Relaxed structures: I4/mmm Sr2ZnN2(001) on Pm-3m SrTiO3(100)

5 cells of Sr2ZnN2(001) on 5 of SrTiO3(100), with [210] along [012]; the film is strained by +1.6% and +1.6% in the plane and −0.5% along its normal. The learned potential PET-MAD placed the film on the substrate, for up to three pairs of terminations. DFT then relaxed up to 6 Å on each side of the interface, with the rest of the substrate held and the rest of the film rigid, and the same atoms of each slab alone.

The interface (40 N, 75 O, 65 Sr, 25 Ti and 20 Zn atoms), relaxed in r2SCAN+rVV10:
225
Lattice="3.902 7.804 0 -7.804 3.902 0 0 0 56" pbc="T T F"
O -1.954 1.948 6.831
O -5.856 5.85 6.831
O -1.954 5.85 6.831
O 1.948 5.85 6.831
O -1.954 9.752 6.831
Sr -7.8 3.904 7.039
Sr -3.898 3.904 7.039
Sr 0.004 3.904 7.039
Sr -3.898 7.806 7.039
Sr 0.004 7.806 7.039
Ti -1.95 1.952 8.731
Ti -5.852 5.854 8.731
Ti -1.95 5.854 8.731
Ti 1.952 5.854 8.731
Ti -1.95 9.756 8.731
O -0.001 1.949 8.777
O -5.854 3.9 8.776
O -1.952 3.9 8.776
O 1.95 3.9 8.776
O -3.903 5.851 8.777
O -0.001 5.851 8.777
O -1.952 7.802 8.776
O 1.95 7.802 8.776
O -3.903 9.753 8.777
O -0.001 9.753 8.777
O -1.952 1.949 10.742
O -5.854 5.851 10.742
O -1.952 5.851 10.742
O 1.95 5.851 10.742
O -1.952 9.753 10.742
Sr -7.802 3.903 10.785
Sr -3.9 3.903 10.785
Sr 0.002 3.903 10.785
Sr -3.9 7.805 10.785
Sr 0.002 7.805 10.785
O -3.902 1.951 12.677
Ti -1.951 1.951 12.677
O 0 1.951 12.677
O -5.853 3.902 12.677
O -1.951 3.902 12.677
O 1.951 3.902 12.677
Ti -5.853 5.853 12.677
O -3.902 5.853 12.677
Ti -1.951 5.853 12.677
O 0 5.853 12.677
Ti 1.951 5.853 12.677
O -1.951 7.804 12.677
O 1.951 7.804 12.677
O -3.902 9.755 12.677
Ti -1.951 9.755 12.677
Sr 0 0 14.628
O -1.951 1.951 14.628
Sr -3.902 3.902 14.628
Sr 0 3.902 14.628
O -5.853 5.853 14.628
O -1.951 5.853 14.628
O 1.951 5.853 14.628
Sr -3.902 7.804 14.628
Sr 0 7.804 14.628
O -1.951 9.755 14.628
O -3.902 1.951 16.579
Ti -1.951 1.951 16.579
O 0 1.951 16.579
O -5.853 3.902 16.579
O -1.951 3.902 16.579
O 1.951 3.902 16.579
Ti -5.853 5.853 16.579
O -3.902 5.853 16.579
Ti -1.951 5.853 16.579
O 0 5.853 16.579
Ti 1.951 5.853 16.579
O -1.951 7.804 16.579
O 1.951 7.804 16.579
O -3.902 9.755 16.579
Ti -1.951 9.755 16.579
Sr 0 0 18.53
O -1.951 1.951 18.53
Sr -3.902 3.902 18.53
Sr 0 3.902 18.53
O -5.853 5.853 18.53
O -1.951 5.853 18.53
O 1.951 5.853 18.53
Sr -3.902 7.804 18.53
Sr 0 7.804 18.53
O -1.951 9.755 18.53
Ti -1.953 1.948 20.494
O -3.898 1.953 20.475
O 0.001 1.954 20.468
O -5.852 3.902 20.475
O -1.948 3.907 20.475
O 1.952 3.91 20.485
Ti -5.858 5.843 20.494
Ti -1.958 5.848 20.495
Ti 1.948 5.847 20.456
O -3.903 5.857 20.475
O 0.006 5.857 20.484
O -1.95 7.807 20.468
O 1.953 7.802 20.485
Ti -1.952 9.747 20.495
O -3.905 9.758 20.485
O -1.937 1.97 22.426
Sr -7.79 3.908 22.37
Sr -3.904 3.899 22.37
Sr -0.019 3.89 22.369
O -5.865 5.837 22.425
O -1.967 5.868 22.424
O 1.951 5.857 22.434
Sr -3.895 7.784 22.369
Sr -0.013 7.816 22.369
O -1.932 9.744 22.426
Ti 1.948 5.853 24.34
O -3.887 1.945 24.355
O 0 1.952 24.365
O -5.86 3.888 24.355
O -1.944 3.918 24.355
O 1.945 3.892 24.358
O -3.916 5.862 24.354
O -0.01 5.86 24.359
O -1.951 7.805 24.365
O 1.957 7.816 24.359
O -3.891 9.751 24.359
Ti -1.94 1.975 24.458
Ti -5.869 5.828 24.459
Ti -1.978 5.866 24.462
Ti -1.929 9.741 24.46
Sr -3.903 3.902 26.009
Sr 0.061 3.954 26.038
Sr 0.051 7.742 26.04
Sr 3.838 7.752 26.041
Sr -3.957 7.866 26.039
N 1.951 5.853 26.396
N -1.93 2.03 26.501
N -5.874 5.777 26.5
N -2.03 5.876 26.5
N -1.873 9.735 26.5
Zn -1.63 2.86 28.121
Zn -6.175 4.949 28.12
Zn -2.859 6.176 28.12
Zn -1.045 9.435 28.121
Zn 1.949 5.854 28.166
N -1.206 3.462 29.801
N -6.601 4.346 29.799
N -3.461 6.602 29.799
N -0.445 9.01 29.801
Sr 1.55 3.192 30.043
N 1.949 5.855 29.96
Sr -0.714 6.255 30.043
Sr 2.348 8.518 30.042
Sr -3.191 9.358 30.043
Sr -3.903 3.904 30.113
Sr -1.172 3.515 32.37
Sr -6.635 4.295 32.37
Sr 1.949 5.856 32.37
Sr -3.513 6.636 32.37
Sr -0.392 8.978 32.37
N -1.562 0.782 32.558
N 1.559 3.123 32.558
N -3.903 3.904 32.558
N -0.782 6.245 32.558
N -3.123 9.366 32.558
Zn -1.562 0.783 34.385
Zn 1.559 3.124 34.385
Zn -3.903 3.905 34.385
Zn -0.782 6.246 34.385
Zn -3.123 9.367 34.385
N -1.561 0.783 36.212
N 1.56 3.125 36.212
N -3.902 3.905 36.212
N -0.781 6.246 36.212
N -3.122 9.368 36.212
Sr -1.171 3.515 36.399
Sr -6.634 4.296 36.399
Sr 1.95 5.856 36.399
Sr -3.513 6.637 36.399
Sr -0.391 8.978 36.399
Sr -1.562 0.783 38.731
Sr 1.559 3.125 38.731
Sr -3.904 3.905 38.731
Sr -0.782 6.246 38.731
Sr -3.123 9.368 38.731
N -1.172 3.514 38.919
N -6.635 4.294 38.919
N 1.95 5.855 38.919
N -3.513 6.635 38.919
N -0.392 8.976 38.919
Zn -1.172 3.515 40.745
Zn -6.635 4.295 40.745
Zn 1.95 5.856 40.745
Zn -3.513 6.636 40.745
Zn -0.392 8.977 40.745
N -1.171 3.515 42.572
N -6.634 4.295 42.572
N 1.951 5.856 42.572
N -3.512 6.636 42.572
N -0.391 8.978 42.572
Sr -1.562 0.784 42.759
Sr 1.56 3.125 42.759
Sr -3.903 3.905 42.759
Sr -0.781 6.247 42.759
Sr -3.122 9.368 42.759
Sr -1.175 3.514 45.084
Sr -6.638 4.295 45.084
Sr 1.947 5.855 45.084
Sr -3.516 6.636 45.084
Sr -0.395 8.977 45.084
N -1.561 0.78 45.26
N 1.56 3.122 45.26
N -3.903 3.902 45.26
N -0.781 6.243 45.26
N -3.122 9.365 45.26
Zn -1.558 0.783 47.084
Zn -3.899 3.904 47.084
Zn -0.778 6.245 47.084
Zn -6.24 7.026 47.084
Zn -3.119 9.367 47.084
N -1.555 0.783 48.905
N -3.896 3.904 48.905
N -0.774 6.246 48.905
N -6.237 7.026 48.905
N -3.116 9.367 48.905
Sr -1.163 3.516 49.171
Sr -6.626 4.296 49.171
Sr 1.958 5.857 49.171
Sr -3.505 6.637 49.171
Sr -0.383 8.979 49.171

The strained slab of I4/mmm Sr2ZnN2(001) alone (40 N, 40 Sr and 20 Zn atoms), relaxed in r2SCAN+rVV10:
100
Lattice="3.902 7.804 0 -7.804 3.902 0 0 0 38.4" pbc="T T F"
Sr -1.559 0.785 7.639
Sr 1.561 3.126 7.639
Sr -3.902 3.906 7.639
Sr -0.779 6.247 7.639
Sr -3.12 9.368 7.639
N -0.393 8.978 7.85
N -1.172 3.514 7.85
N -6.635 4.295 7.85
N 1.948 5.856 7.85
N -3.513 6.637 7.85
Zn -1.172 3.515 9.674
Zn -6.635 4.296 9.674
Zn 1.949 5.857 9.674
Zn -3.513 6.637 9.674
Zn -0.392 8.978 9.674
N -1.173 3.515 11.494
N -6.635 4.296 11.494
N 1.949 5.857 11.494
N -3.514 6.637 11.494
N -0.392 8.978 11.494
Sr -1.563 0.785 11.686
Sr 1.559 3.126 11.686
Sr -3.904 3.906 11.686
Sr -0.782 6.247 11.686
Sr -3.123 9.369 11.686
Sr -1.172 3.517 14.004
Sr -6.635 4.297 14.004
Sr 1.949 5.858 14.004
Sr -3.514 6.638 14.004
Sr -0.392 8.98 14.004
N -1.562 0.784 14.192
N 1.559 3.125 14.192
N -3.904 3.906 14.192
N -0.782 6.247 14.192
N -3.123 9.368 14.192
Zn -1.562 0.785 16.019
Zn 1.559 3.126 16.019
Zn -3.904 3.907 16.019
Zn -0.782 6.248 16.019
Zn -3.123 9.37 16.019
N -1.561 0.785 17.846
N 1.56 3.127 17.846
N -3.902 3.907 17.846
N -0.781 6.248 17.846
N -3.122 9.37 17.846
Sr -1.172 3.517 18.033
Sr -6.634 4.298 18.033
Sr 1.95 5.859 18.033
Sr -3.513 6.639 18.033
Sr -0.391 8.98 18.033
Sr -1.563 0.785 20.364
Sr 1.559 3.127 20.364
Sr -3.904 3.907 20.364
Sr -0.782 6.248 20.364
Sr -3.123 9.37 20.364
N -1.172 3.515 20.552
N -6.635 4.296 20.552
N 1.949 5.857 20.552
N -3.513 6.637 20.552
N -0.392 8.978 20.552
Zn -1.172 3.517 22.379
Zn -6.635 4.297 22.379
Zn 1.949 5.858 22.379
Zn -3.513 6.638 22.379
Zn -0.392 8.979 22.379
N -1.171 3.517 24.206
N -6.634 4.297 24.206
N 1.95 5.858 24.206
N -3.512 6.638 24.206
N -0.391 8.98 24.206
Sr -1.562 0.786 24.393
Sr 1.56 3.127 24.393
Sr -3.903 3.908 24.393
Sr -0.781 6.249 24.393
Sr -3.123 9.37 24.393
Sr -1.175 3.516 26.718
Sr -6.638 4.296 26.718
Sr 1.946 5.857 26.718
Sr -3.517 6.638 26.718
Sr -0.395 8.979 26.718
N -1.562 0.782 26.894
N 1.56 3.124 26.894
N -3.903 3.904 26.894
N -0.781 6.245 26.894
N -3.122 9.367 26.894
Zn -1.558 0.785 28.718
Zn 1.563 3.126 28.718
Zn -3.899 3.906 28.718
Zn -0.778 6.247 28.718
Zn -3.119 9.369 28.718
N -1.555 0.785 30.539
N -3.896 3.906 30.539
N -0.775 6.248 30.539
N -6.237 7.028 30.539
N -3.116 9.369 30.539
Sr -1.164 3.518 30.804
Sr -6.626 4.298 30.804
Sr 1.958 5.859 30.804
Sr -3.505 6.639 30.804
Sr -0.383 8.98 30.804
